Relaxed structures: Fm-3m CoSi2(110) on Fm-3m ScAs(100)

3 cells of CoSi2(110) on 4 of ScAs(100), with [001] along [001]; the film is strained by +3.1% and −2.8% in the plane and −0.3% along its normal. The learned potential PET-MAD placed the film on the substrate, for up to three pairs of terminations. DFT then relaxed up to 6 Å on each side of the interface, with the rest of the substrate held and the rest of the film rigid, and the same atoms of each slab alone.

The interface (20 As, 21 Co, 20 Sc and 42 Si atoms), relaxed in r2SCAN+rVV10:
103
Lattice="3.868 3.868 0 -7.7361 7.7361 0 0 0 38.4" pbc="T T F"
As -1.932 1.936 6.959
As 1.936 1.936 6.959
As -5.8 5.804 6.959
As -1.932 5.804 6.959
Sc -0.002 0.005 7.139
Sc -3.87 3.873 7.139
Sc -0.002 3.873 7.139
Sc -3.87 7.741 7.139
As -0.001 0.001 9.778
Sc -1.934 1.936 9.757
Sc 1.934 1.936 9.757
As -3.869 3.869 9.778
As -0.001 3.869 9.778
Sc -5.802 5.804 9.757
Sc -1.934 5.804 9.757
As -3.869 7.737 9.778
Sc 0 0 12.496
As -1.934 1.934 12.496
As 1.934 1.934 12.496
Sc -3.868 3.868 12.496
Sc 0 3.868 12.496
As -5.802 5.802 12.496
As -1.934 5.802 12.496
Sc -3.868 7.736 12.496
As 0.007 0.019 15.214
Sc 1.948 1.951 15.204
As -0.026 3.839 15.248
As -3.84 3.87 15.215
Sc -5.768 5.832 15.176
Sc -1.918 5.819 15.208
Sc 1.908 5.769 15.232
As -3.83 7.777 15.18
Sc -3.667 7.965 17.816
Sc -0.142 3.759 17.918
Sc -3.841 3.935 17.868
As -5.55 6.026 17.888
Sc -7.644 7.711 17.86
As -1.945 5.915 18.033
As -5.744 9.672 18.056
As 1.815 5.633 18.243
Co -1.901 7.156 20.164
Si -2.239 9.45 20.238
Co -4.504 9.795 20.172
Co 0.66 4.651 20.313
Si -1.578 4.875 20.338
Si 0.979 2.44 20.365
Si 2.917 4.309 20.411
Si 0.355 6.918 20.44
Si -4.081 7.598 20.475
Co 0.044 1.426 22.141
Si -2.814 6.265 22.145
Co -5.139 6.554 22.071
Si -0.981 8.145 22.138
Si -5.425 8.874 22.139
Si -3.543 10.719 22.14
Si -0.264 3.71 22.224
Co -2.538 4.005 22.191
Si 1.628 5.593 22.19
Si 0.992 2.366 24.041
Si 2.965 4.329 24.035
Co 0.694 4.646 24.049
Si 0.362 6.914 24.05
Co -1.913 7.23 24.017
Si -4.192 7.505 24.011
Si -2.192 9.505 24.015
Co -4.47 9.785 24.013
Si -1.582 4.959 24.054
Co 0.037 1.418 25.898
Si -0.267 3.693 25.898
Co -2.542 3.997 25.898
Si 1.629 5.587 25.898
Si -2.845 6.272 25.898
Co -5.121 6.575 25.898
Si -0.95 8.166 25.898
Si -5.424 8.85 25.898
Si -3.528 10.745 25.898
Si 0.983 2.364 27.75
Si 2.959 4.342 27.75
Si -1.596 4.943 27.75
Si 0.38 6.92 27.75
Si -4.175 7.522 27.75
Si -2.198 9.499 27.75
Co 0.68 4.641 27.776
Co -1.898 7.22 27.776
Co -4.477 9.799 27.776
Co 0.034 1.419 29.631
Si -0.261 3.703 29.637
Co -2.545 3.998 29.631
Si 1.621 5.584 29.639
Si -2.839 6.281 29.637
Co -5.124 6.577 29.631
Si -0.958 8.163 29.639
Si -5.418 8.86 29.637
Si -3.536 10.742 29.639
Si 1.027 2.416 31.416
Si 2.905 4.296 31.415
Si -1.552 4.994 31.416
Si 0.326 6.875 31.415
Si -4.131 7.573 31.416
Si -2.253 9.454 31.415
Co 0.676 4.646 31.49
Co -1.903 7.225 31.49
Co -4.482 9.803 31.49

The strained slab of Fm-3m CoSi2(110) alone (21 Co and 42 Si atoms), relaxed in r2SCAN+rVV10:
63
Lattice="3.868 3.868 0 -7.7361 7.7361 0 0 0 25.6" pbc="T T F"
Si 0.913 2.287 7.202
Si 3.08 4.453 7.202
Co 0.789 4.577 7.167
Co -1.872 7.238 7.155
Co -4.533 9.899 7.167
Si -1.468 4.995 7.261
Si 0.371 6.834 7.261
Si -4.115 7.642 7.261
Si -2.276 9.481 7.261
Si -0.212 3.696 9.048
Co -2.506 4.005 9.022
Si 1.67 5.578 9.048
Si -2.822 6.288 9.025
Co -5.105 6.603 9.022
Si -0.922 8.188 9.025
Si -5.413 8.898 9.048
Si -3.532 10.78 9.048
Co 0.062 1.436 9.153
Co 0.694 4.672 10.919
Si -1.577 4.959 10.914
Si 0.407 6.944 10.915
Co -1.871 7.238 10.902
Si -4.15 7.532 10.914
Si -2.166 9.517 10.915
Co -4.437 9.804 10.919
Si 1.031 2.405 10.957
Si 2.962 4.335 10.957
Co 0.063 1.436 12.793
Si -0.241 3.711 12.793
Co -2.516 4.015 12.793
Si 1.655 5.606 12.793
Si -2.819 6.29 12.793
Co -5.095 6.594 12.793
Si -0.924 8.184 12.793
Si -5.398 8.869 12.793
Si -3.502 10.763 12.793
Si 1.009 2.383 14.645
Si 2.985 4.36 14.644
Si -1.57 4.961 14.645
Si 0.406 6.939 14.644
Si -4.149 7.54 14.645
Si -2.172 9.518 14.644
Co 0.706 4.66 14.671
Co -1.872 7.239 14.671
Co -4.451 9.817 14.671
Co 0.059 1.438 16.526
Si -0.235 3.721 16.532
Co -2.519 4.017 16.526
Si 1.647 5.603 16.533
Si -2.813 6.3 16.532
Co -5.098 6.595 16.526
Si -0.932 8.181 16.533
Si -5.392 8.878 16.532
Si -3.51 10.76 16.533
Si 1.053 2.434 18.311
Si 2.931 4.315 18.31
Si -1.526 5.013 18.311
Si 0.352 6.894 18.31
Si -4.105 7.591 18.311
Si -2.227 9.472 18.31
Co 0.702 4.664 18.385
Co -1.877 7.243 18.385
Co -4.456 9.822 18.385
